Relaxed surfaces of SrTe2Tl2 (P-3m1)

Miller indices refer to the conventional cell with roughly a = 4.6 Å, c = 10.1 Å. A slab's termination, or an adsorbate's site, needn't be the most stable one. Unless it was free, the lattice is the bulk crystal's, which may come from another functional.

A (0001) slab (2 Sr, 4 Te and 4 Tl atoms), relaxed in r2SCAN+rVV10:
10
Lattice="4.6307 0 0 -2.3154 4.0103 0 0 0 33.0021" pbc="T T F"
Tl 0 2.674 7.704
Te 2.315 1.337 9.508
Sr 0 0 11.461
Te 0 2.674 13.421
Tl 2.315 1.337 15.22
Tl 0 2.674 17.782
Te 2.315 1.337 19.581
Sr 0 0 21.541
Te 0 2.674 23.494
Tl 2.315 1.337 25.298
